Relaxed structures: Fm-3m LaMg3(110) on P-6m2 WC(10-10)

2 cells of LaMg3(110) on 9 of WC(10-10), with [1-12] along [1-210]; the film is strained by −1.5% and −4.7% in the plane and +1.9% along its normal. The learned potential PET-MAD placed the film on the substrate, for up to three pairs of terminations. DFT then relaxed up to 6 Å on each side of the interface, with the rest of the substrate held and the rest of the film rigid, and the same atoms of each slab alone.

The interface (45 C, 10 La, 30 Mg and 45 W atoms), relaxed in r2SCAN+rVV10:
130
Lattice="0 8.7147 0 -8.4986 -2.9049 0 0 0 38.4" pbc="T T F"
W -5.668 0 7.385
W -2.835 0 7.385
W -0.002 0 7.385
W -5.668 2.904 7.385
W -2.835 2.904 7.385
W -0.002 2.905 7.385
W -5.668 5.809 7.385
W -2.835 5.809 7.385
W -0.002 5.809 7.385
C -7.086 -1.453 8.112
C -4.253 -1.453 8.112
C -7.086 1.452 8.112
C -4.253 1.452 8.112
C -1.42 1.452 8.112
C -7.086 4.357 8.112
C -4.253 4.357 8.112
C -1.42 4.357 8.112
C -1.42 7.262 8.112
W -5.667 -1.452 9.816
W -5.667 1.452 9.816
W -2.834 1.452 9.816
W -0.002 1.452 9.816
W -5.667 4.357 9.816
W -2.834 4.357 9.816
W -0.002 4.357 9.816
W -2.834 7.262 9.816
W -0.002 7.262 9.816
C -7.087 0 10.672
C -4.254 0 10.672
C -1.421 0 10.672
C -7.087 2.905 10.672
C -4.254 2.905 10.672
C -1.421 2.905 10.672
C -7.087 5.81 10.672
C -4.254 5.81 10.672
C -1.421 5.81 10.672
W -5.666 0 12.346
W -2.833 0 12.346
W 0 0 12.346
W -5.666 2.905 12.346
W -2.833 2.905 12.346
W 0 2.905 12.346
W -5.666 5.81 12.346
W -2.833 5.81 12.346
W 0 5.81 12.346
C -7.082 -1.452 13.185
C -4.249 -1.452 13.185
C -7.082 1.452 13.185
C -4.249 1.452 13.185
C -1.416 1.452 13.185
C -7.082 4.357 13.185
C -4.249 4.357 13.185
C -1.416 4.357 13.185
C -1.416 7.262 13.185
W -5.663 -1.455 14.849
W 0 1.448 14.851
W -8.497 1.464 14.868
W -5.665 1.46 14.866
W -2.833 1.456 14.859
W -5.669 4.348 14.87
W -2.833 4.36 14.867
W -2.827 7.258 14.866
W 0 7.254 14.877
C -7.072 0.001 15.677
C -4.242 -0.002 15.684
C -1.412 -0.004 15.698
C -7.085 2.906 15.747
C -4.255 2.907 15.714
C -1.419 2.909 15.676
C -7.094 5.807 15.693
C -4.245 5.808 15.691
C -1.413 5.809 15.729
W -8.486 0.014 17.315
W -5.66 -0.012 17.332
W -5.671 5.808 17.328
W -8.492 -2.875 17.395
W -2.829 0.005 17.361
W -5.657 2.917 17.448
W -2.806 2.903 17.37
W -2.866 5.806 17.399
W -0.01 5.802 17.446
C -1.409 1.47 18.043
C -4.243 1.423 18.102
C -4.273 -1.456 18.155
C -7.073 -1.436 18.192
C -7.081 1.404 18.229
C -1.406 4.309 18.166
C -4.248 4.365 18.163
C -1.452 7.27 18.185
C -7.084 4.369 18.255
Mg -5.942 0.044 20.004
Mg -0.15 7.824 19.996
Mg -4.035 2.535 20.07
Mg -1.858 5.369 20.101
Mg -3.078 -0.586 20.221
La -0.56 2.428 20.2
Mg -7.133 2.581 20.227
La -5.412 5.576 20.194
La -5.06 1.023 22.928
Mg -1.854 1.083 22.861
Mg -2.933 3.922 22.879
Mg -6.115 3.973 22.937
Mg -4.036 6.752 22.921
Mg -7.209 -1.877 23.041
Mg -8.25 0.996 22.953
La -0.835 6.827 22.962
Mg -6.134 -0.378 25.629
Mg -2.948 -0.426 25.631
Mg -4.012 2.431 25.629
Mg -7.197 2.479 25.631
La -0.824 2.478 25.629
Mg -8.262 5.336 25.629
La -5.074 5.383 25.629
Mg -1.885 5.432 25.629
Mg -8.268 0.957 28.241
Mg -1.861 1.088 28.243
Mg -6.11 3.993 28.243
Mg -4.018 6.767 28.241
Mg -7.19 -1.883 28.332
Mg -2.941 3.926 28.332
La -5.065 1.024 28.351
La -0.816 6.834 28.351
Mg -2.943 -0.431 30.712
Mg -7.192 2.473 30.712
La -0.818 2.476 30.926
La -5.068 5.381 30.926
Mg -6.074 -0.317 31.094
Mg -4.061 2.365 31.096
Mg -8.31 5.269 31.096
Mg -1.824 5.493 31.094

The strained slab of Fm-3m LaMg3(110) alone (10 La and 30 Mg atoms), relaxed in r2SCAN+rVV10:
40
Lattice="0 8.7147 0 -8.4986 -2.9049 0 0 0 24" pbc="T T F"
Mg -4.076 2.314 6.426
Mg -1.808 5.479 6.427
Mg -6.087 -0.364 6.464
Mg -8.296 5.252 6.463
La -0.83 2.45 6.621
La -5.053 5.343 6.622
Mg -2.942 -0.461 6.902
Mg -7.191 2.444 6.898
Mg -7.191 -1.913 9.291
La -5.064 0.994 9.298
Mg -2.942 3.897 9.291
La -0.819 6.799 9.298
Mg -8.262 0.934 9.377
Mg -1.865 1.046 9.379
Mg -6.119 3.954 9.377
Mg -4.017 6.747 9.379
Mg -2.946 -0.457 12.026
Mg -6.131 -0.41 12.024
Mg -7.195 2.448 12.026
Mg -4.01 2.4 12.024
La -0.821 2.447 12.024
Mg -8.259 5.305 12.024
La -5.071 5.352 12.024
Mg -1.882 5.4 12.024
Mg -8.265 0.925 14.636
Mg -1.858 1.057 14.638
Mg -6.107 3.962 14.638
Mg -4.016 6.735 14.636
Mg -7.188 -1.915 14.727
La -5.063 0.992 14.746
Mg -2.938 3.895 14.727
La -0.813 6.802 14.746
Mg -2.94 -0.463 17.107
Mg -7.189 2.442 17.107
La -0.816 2.445 17.321
La -5.065 5.35 17.321
Mg -6.071 -0.348 17.489
Mg -4.058 2.333 17.492
Mg -8.307 5.238 17.492
Mg -1.822 5.462 17.489
